Relaxed point defects in BiNa3O4 (P2/c)

Each is one defect in a periodic cell, named by the atoms that it adds and removes. Nearby atoms may have rearranged, and its site needn't be the most stable one. Unless it was free, the lattice is the bulk crystal's, which may come from another functional.

Na in place of one O atom (Bi12Na37O47, charge +3), loosely relaxed in r2SCAN:
96
Lattice="-9.7687 0 -5.3042 7.751 6.6746 -5.3275 7.751 -6.6746 -5.3275" pbc="T T T"
Bi 5.262 0.918 -14.597
O 3.277 -2.497 -13.254
O 5.999 -0.72 -13.265
O 3.556 0.608 -13.175
Bi 4.223 -1.126 -12.151
Na 7.542 0.692 -12.23
Na 3.815 2.627 -12.13
Na 1.276 4.162 -12.08
Na 1.31 -2.775 -12
Bi 10.206 -0.971 -12.005
Na 1.274 0.829 -11.962
Na 5.978 2.3 -11.035
O -0.593 -2.371 -10.751
O 5.244 -2.187 -10.753
O -0.562 4.386 -10.761
O 2.644 -0.727 -10.718
O 8.466 -0.739 -10.671
O 10.905 0.641 -10.664
O -0.774 -5.956 -10.559
O -0.77 0.64 -10.619
O 2.407 -4.352 -10.478
O 8.137 2.222 -10.464
O 2.291 2.27 -10.449
Na -2.448 4.08 -9.363
Na 3.37 4.116 -9.389
Na 0.556 5.783 -9.381
Na 0.412 -4.012 -9.317
Na 3.311 -2.593 -9.277
Na 9.153 -2.566 -9.292
Na -2.546 -2.54 -9.278
Na 12.019 -0.908 -9.305
Bi 3.081 0.767 -9.3
Bi 9.2 0.836 -9.326
Bi -2.517 0.927 -9.336
O 4.923 1.567 -9.257
Na 0.379 2.722 -9.258
Na 6.279 -4.024 -9.216
Na 0.268 -0.897 -9.236
Na 6.204 -0.809 -9.193
Na 6.701 2.597 -8.655
O 10.123 2.29 -8.174
O 4.303 -4.36 -8.119
O -1.587 2.337 -8.138
O 1.695 -6.045 -7.991
O -1.594 -4.42 -7.965
O -1.771 -0.664 -7.986
O 3.965 -0.702 -7.972
O 9.952 -0.742 -7.991
O -4.229 0.707 -8.004
O 4.145 5.956 -8.005
O -4.502 -2.251 -7.873
O 7.533 0.635 -7.93
O 1.544 0.724 -7.905
O 1.396 -2.297 -7.824
O 7.238 -2.329 -7.804
O 1.486 4.296 -7.846
O 7.287 4.408 -7.734
Na 2.365 -4.149 -6.663
Na -0.553 -2.322 -6.703
Bi -3.502 -0.885 -6.682
Na 5.329 0.766 -6.708
Na -6.344 0.887 -6.653
Na 5.311 -5.805 -6.637
Na 8.205 -4.132 -6.633
Na 5.296 -2.688 -6.615
Bi 2.335 -0.957 -6.573
Bi 8.238 -0.959 -6.627
Na -0.634 0.904 -6.596
Na -3.461 2.469 -6.647
Na -0.503 4.052 -6.592
Na 2.196 2.547 -6.522
Na 8.379 2.535 -6.55
Na 5.453 4.248 -6.383
O -2.564 -2.336 -5.554
O 3.378 4.275 -5.51
O 3.312 -2.36 -5.448
O 3.09 0.676 -5.362
O -5.168 -0.673 -5.314
O 0.621 -0.694 -5.28
O 6.51 -0.688 -5.322
O -2.694 0.663 -5.341
O 6.319 2.306 -5.277
O 6.529 6.011 -5.244
O 6.288 -4.357 -5.084
O 0.411 2.314 -5.12
Na 4.249 -3.985 -4.103
Na 1.414 -2.564 -3.976
Na -1.521 -0.899 -3.962
Na 4.335 -0.829 -4.038
Bi -4.374 0.91 -3.991
Bi 1.392 0.914 -3.959
Na 4.329 2.559 -4.049
O 2.373 2.313 -2.819
O 2.174 -0.67 -2.654
O -0.294 0.688 -2.596
Bi 0.506 -0.859 -1.277

Na in place of one O atom (Bi12Na37O47, charge -1), loosely relaxed in r2SCAN:
96
Lattice="-9.7687 0 -5.3042 7.751 6.6746 -5.3275 7.751 -6.6746 -5.3275" pbc="T T T"
Bi 5.214 0.901 -14.618
O 6.125 -0.658 -13.528
O 3.423 0.805 -13.527
O 3.39 -2.382 -13.165
Na 7.482 0.67 -12.288
Na 3.739 2.591 -12.257
Bi 10.176 -0.953 -11.977
Na 1.33 4.091 -12.005
Na 1.429 -2.619 -11.912
Bi 4.268 -1.004 -11.88
Na 1.349 0.803 -11.938
Na 5.878 2.239 -11.118
O -0.562 4.361 -10.805
O -0.779 -5.95 -10.673
O 5.298 -2.487 -10.699
O -0.596 -2.352 -10.746
O 2.416 -0.859 -10.68
O 8.408 -0.723 -10.664
O -0.784 0.652 -10.651
O 10.832 0.68 -10.667
O 2.38 -4.377 -10.464
O 7.994 2.205 -10.454
O 2.311 2.409 -10.532
Na 0.546 -0.855 -9.367
Na 0.452 5.797 -9.364
Na 6.272 -4.076 -9.313
Na 0.389 -3.977 -9.313
Na -2.511 -2.565 -9.293
Na 3.342 -2.556 -9.3
Na 9.184 -2.576 -9.308
Na 12.104 -0.879 -9.271
Bi 9.12 0.844 -9.323
Bi -2.48 0.924 -9.305
Bi 3.395 0.983 -9.33
Na 0.461 2.705 -9.291
Na 3.356 4.112 -9.308
Na -2.479 4.152 -9.292
Na 6.177 -1.037 -9.194
Na 6.466 2.602 -8.656
O 10.063 2.284 -8.187
O 4.302 -4.381 -8.101
O -1.496 2.315 -8.145
O 1.677 -6.027 -7.985
O -1.592 -4.362 -8.013
O -1.735 -0.673 -7.967
O 9.894 -0.709 -8.001
O 7.422 0.614 -7.968
O -4.192 0.72 -7.967
O 1.73 0.673 -7.966
O 4.343 2.453 -8.028
O 4.123 5.981 -7.99
O -4.47 -2.215 -7.88
O 1.427 -2.351 -7.814
O 7.291 -2.377 -7.797
O 4.199 -0.849 -7.802
O 1.429 4.349 -7.814
O 7.318 4.372 -7.805
Na 5.368 -5.812 -6.684
Na 2.362 -4.142 -6.668
Na 8.252 -4.144 -6.663
Na -0.511 -2.339 -6.721
Bi 2.456 -0.959 -6.663
Bi -3.47 -0.889 -6.666
Na -0.469 0.884 -6.677
Na 5.29 -2.673 -6.633
Bi 8.218 -0.961 -6.624
Na -6.377 0.888 -6.639
Na 5.23 0.856 -6.587
Na -3.42 2.544 -6.626
Na 2.45 2.537 -6.647
Na 8.321 2.547 -6.578
Na -0.545 3.992 -6.615
Na 5.323 4.094 -6.565
O -2.528 -2.358 -5.539
O 3.284 -2.401 -5.408
O 3.349 4.357 -5.423
O 6.506 5.985 -5.396
O -5.151 -0.674 -5.308
O 0.692 -0.692 -5.345
O 6.52 -0.681 -5.288
O -2.675 0.642 -5.32
O 3.156 0.66 -5.306
O 6.376 -4.327 -5.22
O 0.5 2.316 -5.177
O 6.348 2.326 -5.193
Na 4.27 -4.14 -4.152
Na 1.406 -2.563 -4.003
Na -1.489 -0.919 -3.985
Na 4.335 -0.854 -4.026
Bi -4.383 0.916 -3.982
Bi 1.449 0.904 -4.001
Na 4.392 2.679 -3.942
O 2.399 2.317 -2.824
O 2.197 -0.686 -2.671
O -0.276 0.672 -2.692
Bi 0.495 -0.88 -1.315

Na in place of one O atom (Bi12Na37O47, charge +2, atomic moments summing to 0.8 μB), loosely relaxed in r2SCAN:
96
Lattice="-9.7687 0 -5.3042 7.751 6.6746 -5.3275 7.751 -6.6746 -5.3275" pbc="T T T"
Bi 5.189 0.838 -14.684
O 6.035 -0.654 -13.241
O 3.507 0.662 -13.249
O 3.346 -2.325 -13.132
Na 1.343 -2.644 -12
Bi 10.14 -0.936 -11.973
Na 1.387 0.858 -11.952
Bi 4.29 -0.931 -11.944
Na 4.104 2.529 -11.887
Na 1.39 4.005 -11.921
Na 7.224 0.711 -11.82
O 5.257 -2.323 -10.767
O -0.592 4.339 -10.797
O -0.761 -6.017 -10.67
O 5.055 0.694 -10.65
O -0.693 -2.371 -10.6
O 2.591 -0.675 -10.601
O 8.456 -0.73 -10.589
O -0.803 0.672 -10.637
O 10.891 0.656 -10.644
O 2.455 -4.389 -10.549
O 8.237 2.24 -10.45
O 2.353 2.314 -10.44
Na 0.505 -4.383 -9.627
Na -3.037 -2.439 -9.6
Na 0.587 -0.718 -9.443
Na 6.247 -4.034 -9.336
Na 3.309 -2.571 -9.329
Na 9.175 -2.556 -9.296
Na 6.248 -0.895 -9.265
Na 12.087 -0.904 -9.307
Bi 3.353 0.922 -9.285
Bi 9.203 0.852 -9.268
Bi -2.528 0.979 -9.314
Na 0.413 2.674 -9.275
Na -2.49 4.138 -9.294
Na 3.331 4.113 -9.284
Na 0.413 5.763 -9.301
Na 6.289 2.496 -9.205
Na -0.833 -2.514 -8.312
O 4.281 -4.365 -8.152
O -1.549 2.344 -8.122
O 4.302 2.326 -8.119
O 10.154 2.272 -8.113
O 1.61 -5.997 -8.005
O 4.068 -0.706 -7.983
O -1.793 -0.627 -8.035
O 7.482 0.647 -7.973
O -4.226 0.675 -7.973
O 1.638 0.681 -7.951
O 4.092 5.978 -8.002
O 9.939 -0.746 -7.906
O 7.298 4.334 -7.88
O -4.416 -2.355 -7.836
O 7.26 -2.34 -7.763
O 1.42 4.347 -7.815
O 1.281 -2.307 -7.737
Na 5.184 -2.665 -6.815
Na 5.289 -5.839 -6.696
Na 2.36 -4.157 -6.663
Na 8.189 -4.147 -6.669
Bi -3.455 -0.919 -6.671
Na -6.289 0.833 -6.73
Na 8.223 2.533 -6.655
Bi 2.372 -0.892 -6.63
Bi 8.207 -0.925 -6.606
Na -0.546 0.87 -6.646
Na 5.249 0.893 -6.613
Na -3.443 2.545 -6.642
Na 2.376 2.554 -6.632
Na -0.53 3.99 -6.615
Na 5.326 4.018 -6.64
Na -0.209 -2.529 -5.847
O -2.403 -2.393 -5.652
O 3.322 -2.332 -5.488
O 3.354 4.344 -5.477
O 6.463 -0.571 -5.362
O -5.141 -0.726 -5.318
O 0.695 -0.638 -5.261
O -2.681 0.627 -5.324
O 3.137 0.693 -5.319
O 6.515 5.984 -5.335
O 6.234 -4.358 -5.222
O 6.299 2.384 -5.181
O 0.462 2.335 -5.147
Na 4.275 -4.118 -4.037
Na 4.275 -0.835 -3.971
Bi -4.391 0.883 -3.997
Bi 1.434 0.951 -3.974
Na 4.341 2.696 -3.995
Na 1.578 -2.58 -3.877
Na -1.545 -0.862 -3.933
O 2.389 2.343 -2.783
O 2.21 -0.669 -2.679
O -0.276 0.66 -2.638
Bi 0.506 -0.94 -1.366

Na in place of one Bi atom (Bi11Na37O48, charge -4), loosely relaxed in r2SCAN:
96
Lattice="-9.7687 0 -5.3042 7.751 6.6746 -5.3275 7.751 -6.6746 -5.3275" pbc="T T T"
Na 5.255 0.932 -14.632
O 3.326 -2.389 -13.15
O 6.107 -0.873 -13.129
O 3.422 0.618 -13.125
Na 4.412 2.48 -12.087
Na 1.395 -2.667 -11.972
Bi 4.339 -0.905 -12.049
Bi 10.145 -0.918 -11.977
Na 1.439 0.836 -11.968
Na 7.163 0.897 -12.043
Na 1.374 4.012 -11.965
O -0.562 -2.321 -10.814
O -0.555 4.29 -10.78
O 5.176 -2.337 -10.727
O 10.907 0.668 -10.656
O 2.593 -0.686 -10.559
O 8.443 -0.682 -10.625
O -0.782 0.674 -10.639
O 5.081 0.712 -10.576
O 2.357 -4.357 -10.493
O 8.256 2.316 -10.484
O 2.367 2.352 -10.464
Na 0.296 -4.15 -9.368
Na 12.297 -0.824 -9.396
Na 6.256 2.645 -9.364
Na 6.275 -4.023 -9.267
Na -2.486 -2.676 -9.304
Na 3.329 -2.536 -9.319
Na 9.2 -2.547 -9.31
Na 0.436 -0.895 -9.31
Na 6.259 -0.851 -9.344
Bi -2.492 0.926 -9.306
Bi 3.359 0.927 -9.334
Bi 9.21 0.918 -9.309
Na 0.413 2.709 -9.31
Na 3.333 4.128 -9.317
Na -2.487 4.193 -9.303
Na 0.241 5.853 -9.232
O 4.283 -4.365 -8.138
O -1.534 2.329 -8.123
O 4.293 2.342 -8.124
O 10.18 2.32 -8.135
O 1.634 -6.007 -7.966
O -1.416 -4.146 -7.98
O -1.73 -0.661 -7.986
O 4.117 -0.651 -7.957
O 9.931 -0.684 -7.986
O -4.2 0.673 -7.971
O 1.636 0.701 -7.974
O 7.482 0.692 -7.968
O 4.094 5.99 -7.999
O 7.281 -2.295 -7.889
O 7.357 4.341 -7.901
O -4.42 -2.323 -7.799
O 1.463 -2.31 -7.83
O 1.431 4.345 -7.823
Na -0.508 -2.639 -6.652
Na 5.289 -2.627 -6.653
Bi 8.217 -0.932 -6.655
Na 5.306 0.889 -6.656
Na 2.393 2.55 -6.65
Na 8.246 2.57 -6.664
Na 5.367 4.084 -6.668
Na 5.373 -5.781 -6.585
Na 2.395 -4.122 -6.649
Bi -3.432 -0.938 -6.644
Bi 2.389 -0.894 -6.649
Na -6.423 0.836 -6.64
Na -0.528 0.892 -6.644
Na -3.46 2.563 -6.637
Na -0.584 4.085 -6.635
Na 8.122 -4.194 -6.543
O 3.316 -2.306 -5.467
O -8.407 0.619 -5.477
O 3.352 4.345 -5.475
O 6.429 5.799 -5.498
O -2.491 -2.306 -5.419
O 6.195 -4.149 -5.326
O -5.146 -0.684 -5.315
O 0.661 -0.652 -5.345
O 6.514 -0.663 -5.321
O -2.693 0.691 -5.335
O 3.147 0.701 -5.329
O 0.489 2.346 -5.176
O 6.318 2.331 -5.182
Na 1.45 -2.535 -3.98
Na -1.469 -0.855 -3.964
Na 4.343 -0.891 -3.989
Bi -4.422 0.913 -3.992
Bi 1.424 0.926 -3.968
Na 4.372 2.711 -3.989
Na 4.485 -4.136 -3.939
O 2.417 2.352 -2.84
O 2.19 -0.684 -2.742
O -0.299 0.716 -2.725
Bi 0.444 -0.905 -1.254

Na in place of one Bi atom (Bi11Na37O48, charge -3, atomic moments summing to 0.8 μB), loosely relaxed in r2SCAN:
96
Lattice="-9.7687 0 -5.3042 7.751 6.6746 -5.3275 7.751 -6.6746 -5.3275" pbc="T T T"
Na 5.256 0.83 -14.632
O 3.328 -2.39 -13.148
O 6.103 -0.869 -13.13
O 3.42 0.617 -13.132
Na 4.361 2.482 -12.07
Na 1.398 -2.663 -11.981
Bi 4.332 -0.908 -12.044
Bi 10.143 -0.913 -11.979
Na 1.433 0.832 -11.97
Na 7.141 0.882 -12.046
Na 1.372 4.013 -11.956
O -0.558 -2.313 -10.814
O -0.557 4.29 -10.784
O 5.175 -2.335 -10.73
O 10.904 0.673 -10.66
O 2.596 -0.685 -10.561
O 8.44 -0.675 -10.63
O -0.786 0.672 -10.638
O 5.083 0.72 -10.585
O 2.369 -4.363 -10.479
O 2.371 2.348 -10.466
O 8.238 2.312 -10.504
Na 0.296 -4.165 -9.409
Na 12.29 -0.837 -9.392
Na 6.276 -4.018 -9.283
Na -2.49 -2.567 -9.304
Na 3.334 -2.536 -9.312
Na 9.196 -2.548 -9.313
Na 0.457 -0.888 -9.319
Na 6.245 -0.858 -9.337
Bi -2.492 0.924 -9.305
Bi 3.358 0.922 -9.331
Bi 9.196 0.919 -9.32
Na 0.416 2.711 -9.313
Na 6.256 2.652 -9.347
Na 3.334 4.128 -9.315
Na -2.49 4.185 -9.304
Na 0.247 5.839 -9.236
O 10.168 2.314 -8.151
O 4.296 -4.363 -8.121
O -1.487 -4.151 -8.056
O -1.533 2.322 -8.127
O 4.292 2.341 -8.127
O 1.632 -6 -7.966
O -1.732 -0.661 -7.979
O 4.118 -0.658 -7.953
O 9.922 -0.681 -7.999
O -4.197 0.673 -7.967
O 1.639 0.695 -7.97
O 7.477 0.689 -7.978
O 4.095 5.999 -7.997
O 7.27 -2.305 -7.86
O 7.358 4.341 -7.898
O -4.423 -2.312 -7.793
O 1.455 -2.312 -7.825
O 1.433 4.355 -7.82
Na 2.391 -4.116 -6.65
Na -0.52 -2.618 -6.672
Bi 8.224 -0.921 -6.661
Na 5.299 0.891 -6.654
Na 2.394 2.551 -6.651
Na 8.246 2.567 -6.665
Na 5.369 4.084 -6.665
Na 5.394 -5.793 -6.583
Na 8.177 -4.193 -6.557
Na 5.305 -2.608 -6.626
Bi -3.439 -0.922 -6.638
Bi 2.391 -0.896 -6.649
Na -6.417 0.833 -6.64
Na -0.518 0.892 -6.649
Na -3.457 2.563 -6.635
Na -0.587 4.084 -6.638
O 3.327 -2.313 -5.474
O -8.404 0.618 -5.471
O 3.35 4.355 -5.48
O 6.434 5.805 -5.499
O -2.486 -2.308 -5.441
O 6.269 -4.142 -5.25
O -5.138 -0.678 -5.305
O 0.664 -0.658 -5.347
O 6.516 -0.66 -5.324
O -2.692 0.69 -5.324
O 3.146 0.696 -5.332
O 0.491 2.343 -5.175
O 6.317 2.323 -5.177
Na 1.446 -2.536 -3.986
Na -1.46 -0.859 -3.968
Na 4.327 -0.884 -3.983
Bi -4.411 0.916 -3.978
Bi 1.426 0.922 -3.972
Na 4.369 2.712 -3.989
Na 4.489 -4.156 -3.893
O 2.414 2.35 -2.838
O 2.188 -0.685 -2.743
O -0.298 0.72 -2.719
Bi 0.452 -0.906 -1.259

Bi in place of one O atom (Bi13Na36O47, charge +1), loosely relaxed in r2SCAN:
96
Lattice="-9.7687 0 -5.3042 7.751 6.6746 -5.3275 7.751 -6.6746 -5.3275" pbc="T T T"
Bi 5.248 0.966 -14.679
O 3.473 0.597 -13.261
O 3.323 -2.396 -13.181
O 6.038 -0.834 -13.209
Na 1.346 -2.634 -12.059
Bi 4.298 -0.988 -12.025
Bi 10.131 -0.949 -12.003
Na 1.384 0.813 -11.992
Na 4.056 2.458 -11.969
Na 7.243 0.637 -11.949
Na 1.448 4.031 -11.787
O -0.705 -5.995 -10.775
O 5.191 -2.363 -10.762
O -0.583 4.331 -10.843
O -0.671 -2.366 -10.737
O 10.898 0.625 -10.658
O -0.799 0.675 -10.728
O 5.036 0.676 -10.689
O 2.383 -4.326 -10.554
O 8.439 -0.765 -10.623
O 2.568 -0.696 -10.63
O 8.245 2.178 -10.561
O 2.342 2.33 -10.478
Na 0.367 -4.248 -9.799
Na -2.949 -2.477 -9.617
Na 0.5 -0.764 -9.479
Na 6.171 -4.079 -9.368
Na 3.317 -2.567 -9.355
Na 12.156 -0.928 -9.37
Bi 3.33 0.894 -9.363
Bi -2.503 0.977 -9.417
Na 6.199 2.262 -9.407
Na 9.174 -2.562 -9.344
Na 6.229 -0.935 -9.334
Bi 9.198 0.815 -9.335
Na 0.397 2.686 -9.296
Na -2.483 4.148 -9.331
Na 0.374 5.793 -9.311
Na 3.222 4.121 -9.237
O -1.536 2.265 -8.156
O 4.279 2.313 -8.198
O 4.174 -4.331 -8.093
O -1.528 -0.818 -8.126
O -4.17 0.703 -8.118
O 10.145 2.198 -8.145
O 1.572 -6 -7.957
O 9.927 -0.76 -7.978
O 4.052 -0.697 -8.02
O 7.459 0.639 -8.04
O 1.621 0.677 -8.002
O 4.064 5.97 -8.008
O -4.54 -2.491 -7.944
O 7.228 -2.34 -7.842
O 1.39 4.326 -7.829
O 7.267 4.403 -7.847
O 1.232 -2.262 -7.698
Bi -0.852 -2.737 -7.521
Na 5.214 -2.761 -6.787
Na 5.254 -5.828 -6.67
Na 8.118 -4.144 -6.724
Bi -3.593 -0.936 -6.685
Bi 8.202 -0.948 -6.692
Na -6.343 0.87 -6.707
Na 5.295 0.903 -6.703
Na -3.471 2.508 -6.656
Na 2.358 2.557 -6.666
Na 8.232 2.559 -6.736
Na 5.318 4.001 -6.69
Na 2.365 -4.154 -6.646
Bi 2.41 -0.786 -6.627
Na -0.623 0.862 -6.607
Na -0.573 4.018 -6.638
O -1.835 -2.595 -5.689
O 3.344 -2.272 -5.578
O 3.352 4.324 -5.515
O 6.478 -0.592 -5.397
O 6.22 -4.348 -5.305
O 0.716 -0.576 -5.341
O 3.167 0.756 -5.332
O 6.34 2.388 -5.273
O 6.57 6.042 -5.317
O -5.297 -0.669 -5.219
O -2.712 0.799 -5.175
O 0.454 2.353 -5.185
Na 0.067 -2.491 -4.596
Na 4.413 -0.801 -4.086
Na 4.406 -4.309 -3.964
Bi -4.46 0.94 -3.998
Bi 1.425 0.994 -3.981
Na 4.374 2.668 -4.025
Na -1.679 -0.739 -3.873
Na 2.277 -2.531 -3.698
O 2.392 2.384 -2.815
O 2.215 -0.599 -2.712
O -0.285 0.683 -2.695
Bi 0.509 -0.881 -1.346

Bi in place of one O atom (Bi13Na36O47, charge +3), loosely relaxed in r2SCAN:
96
Lattice="-9.7687 0 -5.3042 7.751 6.6746 -5.3275 7.751 -6.6746 -5.3275" pbc="T T T"
Bi 5.255 0.939 -14.699
O 3.519 0.614 -13.258
O 3.346 -2.379 -13.154
O 6.068 -0.802 -13.199
Na 1.388 -2.659 -12.026
Bi 4.337 -0.978 -12.004
Bi 10.123 -0.958 -11.98
Na 1.465 0.809 -12.008
Na 7.219 0.686 -11.871
Na 4.133 2.476 -11.938
Na 1.437 3.963 -11.897
O -0.571 4.299 -10.869
O 5.224 -2.369 -10.74
O 10.884 0.622 -10.661
O -0.794 0.702 -10.674
O 2.442 -4.425 -10.575
O 8.45 -0.759 -10.582
O 2.617 -0.7 -10.623
O 5.086 0.678 -10.649
O 8.25 2.202 -10.463
O 2.375 2.307 -10.478
O -0.781 -2.338 -10.368
Na -3.227 -2.481 -9.772
Na 0.474 -4.51 -9.686
Na 0.637 -0.63 -9.536
Na 3.337 -2.589 -9.38
Na 12.203 -0.926 -9.373
Bi -2.521 1.062 -9.405
Na 6.247 -4.029 -9.339
Na 9.193 -2.554 -9.288
Na 6.249 -0.954 -9.281
Bi 9.209 0.807 -9.281
Bi 3.373 0.894 -9.343
Na 0.416 2.697 -9.32
Na -2.477 4.188 -9.324
Na 0.315 5.732 -9.288
Na 6.287 2.211 -9.192
Na 3.249 4.077 -9.243
O 4.255 -4.397 -8.179
O 4.299 2.311 -8.164
O 10.189 2.204 -8.127
O -1.541 2.332 -8.148
O 1.584 -6.016 -8.019
Bi -0.931 -2.602 -7.981
O 4.042 -0.73 -7.992
O -1.677 -0.626 -8.041
O 7.481 0.619 -7.977
O -4.161 0.677 -8.019
O 1.64 0.691 -7.98
O 7.332 4.375 -7.986
O 4.072 5.961 -8.039
O -4.367 -2.331 -7.855
O 9.928 -0.792 -7.863
O 1.136 -2.24 -7.752
O 1.409 4.337 -7.832
O 7.261 -2.348 -7.692
Na 5.142 -2.786 -6.85
Na 5.269 -5.87 -6.681
Na 2.314 -4.165 -6.657
Na 8.153 -4.179 -6.659
Bi -3.487 -0.872 -6.695
Na -6.331 0.816 -6.742
Na -3.442 2.546 -6.66
Na 2.38 2.566 -6.654
Na 8.248 2.56 -6.732
Na 5.348 4.031 -6.705
Bi 8.197 -0.904 -6.593
Bi 2.388 -0.792 -6.616
Na -0.516 0.934 -6.65
Na 5.223 0.908 -6.626
Na -0.552 4.043 -6.619
O -2.162 -2.382 -5.982
O 3.289 -2.31 -5.565
O -8.425 0.618 -5.465
O 3.376 4.34 -5.511
O -2.694 0.595 -5.359
O 6.586 6.008 -5.354
O 6.166 -4.402 -5.308
O -5.116 -0.788 -5.335
O 0.702 -0.566 -5.33
O 6.464 -0.511 -5.342
O 3.163 0.749 -5.321
O 6.299 2.443 -5.255
O 0.475 2.375 -5.151
Na -0.247 -2.469 -4.962
Na 4.327 -4.366 -4.039
Na 4.286 -0.799 -4.004
Bi -4.437 0.867 -3.997
Bi 1.441 0.995 -3.964
Na 4.338 2.737 -4.031
Na 1.842 -2.602 -3.82
Na -1.624 -0.696 -3.823
O 2.234 -0.651 -2.75
O 2.405 2.377 -2.775
O -0.266 0.692 -2.68
Bi 0.531 -0.92 -1.384

Bi in place of one O atom (Bi13Na36O47, charge +5), loosely relaxed in r2SCAN:
96
Lattice="-9.7687 0 -5.3042 7.751 6.6746 -5.3275 7.751 -6.6746 -5.3275" pbc="T T T"
Bi 5.075 0.581 -14.808
O 6.042 -0.565 -13.325
O 3.562 0.678 -13.318
O 3.407 -2.298 -13.155
Na 1.402 -2.658 -12.002
Bi 10.136 -0.95 -11.981
Bi 4.322 -0.937 -11.928
Na 7.278 0.732 -11.871
Na 1.372 0.837 -11.944
Na 4.114 2.516 -11.933
Na 1.438 3.982 -11.893
O -0.597 4.336 -10.86
O 5.299 -2.33 -10.783
O 10.914 0.63 -10.653
O -0.782 0.691 -10.671
O 5.074 0.684 -10.684
O -0.878 -6.045 -10.59
O 2.456 -4.409 -10.577
O 2.609 -0.682 -10.632
O 8.462 -0.75 -10.59
O 8.272 2.2 -10.462
O 2.372 2.308 -10.475
O -0.777 -2.347 -10.376
Na 0.488 -4.505 -9.676
Na 0.626 -0.642 -9.507
Na 3.34 -2.589 -9.396
Bi -2.51 1.039 -9.405
Na 6.265 -4.021 -9.314
Na 9.192 -2.552 -9.28
Na 12.014 -0.975 -9.29
Na 6.327 -0.926 -9.303
Bi 9.224 0.818 -9.28
Bi 3.36 0.918 -9.317
Na 0.434 2.677 -9.28
Na -2.475 4.098 -9.326
Na 0.405 5.741 -9.328
Na 6.324 2.259 -9.168
Na 3.249 4.09 -9.243
O 4.271 -4.364 -8.183
O 4.314 2.316 -8.166
O -1.674 -0.643 -8.05
O 10.198 2.215 -8.117
O -1.535 2.318 -8.144
O 7.348 4.317 -8.057
O 1.599 -6.002 -8.024
Bi -0.976 -2.619 -8.011
O 4.012 -0.724 -8.008
O 7.499 0.61 -7.977
O -4.152 0.684 -8.019
O 1.629 0.7 -7.967
O 4.079 5.972 -8.044
O -4.367 -2.325 -7.873
O 9.947 -0.796 -7.87
O 1.404 4.35 -7.833
O 7.25 -2.37 -7.664
O 1.062 -2.232 -7.685
Na 5.082 -2.604 -6.977
Na -6.228 0.839 -6.783
Na 5.24 -5.839 -6.718
Na 2.312 -4.153 -6.661
Bi -3.489 -0.868 -6.701
Na 8.246 2.53 -6.728
Na -3.408 2.551 -6.659
Na 2.377 2.57 -6.652
Na 5.329 4.007 -6.706
Na 8.191 -4.167 -6.612
Bi 8.21 -0.912 -6.595
Bi 2.366 -0.777 -6.599
Na -0.536 0.912 -6.623
Na 5.237 0.906 -6.629
Na -0.472 3.969 -6.571
O -2.156 -2.388 -6.019
O 3.299 -2.295 -5.572
O 3.352 4.324 -5.51
O 6.449 5.8 -5.487
O 6.472 -0.522 -5.351
O -2.688 0.591 -5.359
O -5.124 -0.771 -5.341
O 0.713 -0.548 -5.27
O 3.163 0.758 -5.305
O 6.309 2.424 -5.25
O 6.301 -4.512 -5.15
Na -0.204 -2.478 -5.074
O 0.468 2.373 -5.12
Na 6.522 -2.497 -4.507
Na 4.331 2.7 -4.069
Na 4.313 -4.301 -4.025
Na 4.298 -0.791 -4.008
Bi -4.419 0.879 -3.997
Bi 1.457 1.013 -3.95
Na 1.841 -2.601 -3.83
Na -1.613 -0.725 -3.849
O 2.247 -0.635 -2.689
O 2.409 2.374 -2.733
O -0.255 0.668 -2.615
Bi 0.512 -0.993 -1.471
